Relaxed structures: P-421m BaS3(100) on Fm-3m Rb2TeCl6(111)

3 cells of BaS3(100) on 2 of Rb2TeCl6(111), with [010] along [10-1]; the film is strained by +4.4% and −0.5% in the plane and −2.3% along its normal. The learned potential PET-MAD placed the film on the substrate, for up to three pairs of terminations. DFT then relaxed up to 6 Å on each side of the interface, with the rest of the substrate held and the rest of the film rigid, and the same atoms of each slab alone.

The interface (18 Ba, 48 Cl, 16 Rb, 54 S and 8 Te atoms), relaxed in r2SCAN+rVV10:
144
Lattice="7.1728 0 0 0 12.4236 0 0 0 56" pbc="T T F"
Cl 1.83 1.064 6.863
Cl 5.35 1.055 6.869
Cl 3.591 4.108 6.854
Cl 1.764 7.267 6.869
Cl 5.416 7.276 6.863
Cl 0.005 10.32 6.854
Rb 0.005 4.142 7.134
Rb 3.591 10.354 7.134
Te 0.007 0.001 8.272
Te 3.593 6.212 8.272
Cl 0.004 2.054 9.804
Rb 3.587 2.071 9.848
Cl 1.812 5.183 9.803
Cl 5.372 5.184 9.805
Rb 0.001 8.282 9.848
Cl 3.59 8.266 9.804
Cl 1.786 11.396 9.805
Cl 5.398 11.395 9.803
Rb 0 0 12.748
Cl 1.79 3.108 12.745
Cl 5.383 3.108 12.745
Cl 0 6.208 12.745
Rb 3.586 6.212 12.748
Cl 1.796 9.319 12.745
Cl 5.376 9.319 12.745
Cl 3.586 12.42 12.745
Te 3.586 2.071 14.212
Te 0 8.282 14.212
Cl 1.79 1.033 15.679
Cl 5.383 1.033 15.679
Rb 0 4.141 15.676
Cl 3.586 4.145 15.679
Cl 1.796 7.245 15.679
Cl 5.376 7.245 15.679
Cl 0 10.357 15.679
Rb 3.586 10.353 15.676
Cl 0 2.067 18.602
Rb 3.586 2.071 18.604
Cl 1.796 5.178 18.602
Cl 5.376 5.178 18.602
Rb 0 8.282 18.604
Cl 3.586 8.279 18.602
Cl 1.79 11.39 18.602
Cl 5.383 11.39 18.602
Te 0 4.141 20.068
Te 3.586 10.353 20.068
Rb 0 0 21.533
Cl 3.586 0.004 21.535
Cl 1.796 3.104 21.535
Cl 5.376 3.104 21.535
Cl 0 6.215 21.535
Rb 3.586 6.212 21.533
Cl 1.79 9.316 21.535
Cl 5.383 9.316 21.535
Cl 1.478 1.132 24.313
Rb 0.049 4.179 24.34
Rb 3.711 10.439 24.402
Cl 5.215 0.958 24.511
Cl 3.844 4.359 24.483
Cl 2.351 7.505 24.543
Cl 7.128 10.37 24.597
Cl 5.872 7.143 25.014
Te 7.131 0.104 26.024
Te 3.786 6.277 26.196
Rb 3.462 2.24 26.945
Cl 1.626 5.257 27.003
Cl 2.095 11.701 27.015
Cl 7.139 2.283 27.203
Cl 3.934 8.4 27.657
Rb 0.501 8.616 27.698
Cl 5.559 11.628 28.045
Cl 5.143 4.968 28.054
S 2.338 2.466 29.936
S 2.201 6.71 30.018
S 2.186 10.622 30.008
S 0.977 1.302 30.982
S 0.908 5.49 31.054
Ba 4.385 0.389 31.202
Ba 4.324 4.621 31.216
S 0.871 9.529 31.156
Ba 4.336 8.718 31.276
S 6.788 2.428 32.133
S 6.713 6.568 32.248
S 6.712 10.73 32.26
S 3.134 2.601 33.297
S 3.103 6.761 33.333
S 3.114 10.909 33.319
Ba 0.793 0.496 34.43
Ba 0.793 4.62 34.433
S 4.399 3.73 34.501
S 4.388 7.879 34.527
Ba 0.78 8.771 34.465
S 4.407 12.025 34.508
S 5.692 2.61 35.674
S 5.692 6.751 35.674
S 5.692 10.892 35.674
S 2.093 2.432 36.668
S 2.093 6.573 36.668
S 2.093 10.714 36.668
Ba 4.405 0.459 37.847
Ba 4.405 4.601 37.847
Ba 4.405 8.742 37.847
S 0.819 1.324 37.873
S 0.819 5.465 37.873
S 0.819 9.606 37.873
S 6.683 2.467 39.027
S 6.683 6.609 39.027
S 6.683 10.75 39.027
S 3.11 2.642 40.021
S 3.11 6.784 40.021
S 3.11 10.925 40.021
Ba 0.801 0.475 41.204
S 4.386 3.751 41.221
Ba 0.801 4.616 41.204
S 4.386 7.893 41.221
Ba 0.801 8.758 41.204
S 4.386 12.034 41.221
S 5.692 2.61 42.382
S 5.692 6.751 42.382
S 5.692 10.892 42.382
S 2.093 2.432 43.376
S 2.093 6.573 43.376
S 2.093 10.714 43.376
S 0.789 1.298 44.513
S 0.789 5.439 44.513
S 0.789 9.58 44.513
Ba 4.354 0.411 44.594
Ba 4.354 4.552 44.594
Ba 4.354 8.693 44.594
S 6.666 2.428 45.691
S 6.666 6.569 45.691
S 6.666 10.711 45.691
S 3.219 2.57 46.906
S 3.219 6.711 46.906
S 3.219 10.852 46.906
Ba 0.732 0.431 47.716
Ba 0.732 4.572 47.716
Ba 0.732 8.713 47.716
S 4.603 3.682 48.073
S 4.603 7.823 48.073
S 4.603 11.965 48.073
S 5.951 2.567 49.161
S 5.951 6.709 49.161
S 5.951 10.85 49.161

The strained slab of P-421m BaS3(100) alone (18 Ba and 54 S atoms), relaxed in r2SCAN+rVV10:
72
Lattice="7.1728 0 0 0 12.4236 0 0 0 33.6" pbc="T T F"
S 2.372 2.482 7.162
S 2.372 6.623 7.162
S 2.372 10.764 7.162
S 1.046 1.352 8.265
S 1.046 5.493 8.265
S 1.046 9.634 8.265
Ba 4.34 0.473 8.589
Ba 4.34 4.614 8.589
Ba 4.34 8.756 8.589
S 6.834 2.472 9.43
S 6.834 6.613 9.43
S 6.834 10.755 9.43
S 3.113 2.626 10.621
S 3.113 6.767 10.621
S 3.113 10.909 10.621
Ba 0.791 0.504 11.706
Ba 0.791 4.645 11.706
Ba 0.791 8.786 11.706
S 4.407 3.747 11.808
S 4.407 7.888 11.808
S 4.407 12.029 11.808
S 5.71 2.614 12.949
S 5.71 6.755 12.949
S 5.71 10.896 12.949
S 2.111 2.436 13.943
S 2.111 6.577 13.943
S 2.111 10.718 13.943
Ba 4.423 0.463 15.122
S 0.837 1.328 15.148
Ba 4.423 4.604 15.122
S 0.837 5.469 15.148
Ba 4.423 8.746 15.122
S 0.837 9.61 15.148
S 6.701 2.471 16.302
S 6.701 6.613 16.302
S 6.701 10.754 16.302
S 3.128 2.646 17.296
S 3.128 6.788 17.296
S 3.128 10.929 17.296
Ba 0.819 0.479 18.479
S 4.404 3.755 18.496
Ba 0.819 4.62 18.479
S 4.404 7.897 18.496
Ba 0.819 8.762 18.479
S 4.404 12.038 18.496
S 5.71 2.614 19.657
S 5.71 6.755 19.657
S 5.71 10.896 19.657
S 2.111 2.436 20.651
S 2.111 6.577 20.651
S 2.111 10.718 20.651
S 0.807 1.302 21.788
S 0.807 5.443 21.788
S 0.807 9.584 21.788
Ba 4.371 0.415 21.869
Ba 4.371 4.556 21.869
Ba 4.371 8.697 21.869
S 6.684 2.432 22.966
S 6.684 6.573 22.966
S 6.684 10.714 22.966
S 3.237 2.573 24.181
S 3.237 6.715 24.181
S 3.237 10.856 24.181
Ba 0.749 0.435 24.991
Ba 0.749 4.576 24.991
Ba 0.749 8.717 24.991
S 4.62 3.686 25.348
S 4.62 7.827 25.348
S 4.62 11.969 25.348
S 5.969 2.571 26.436
S 5.969 6.713 26.436
S 5.969 10.854 26.436
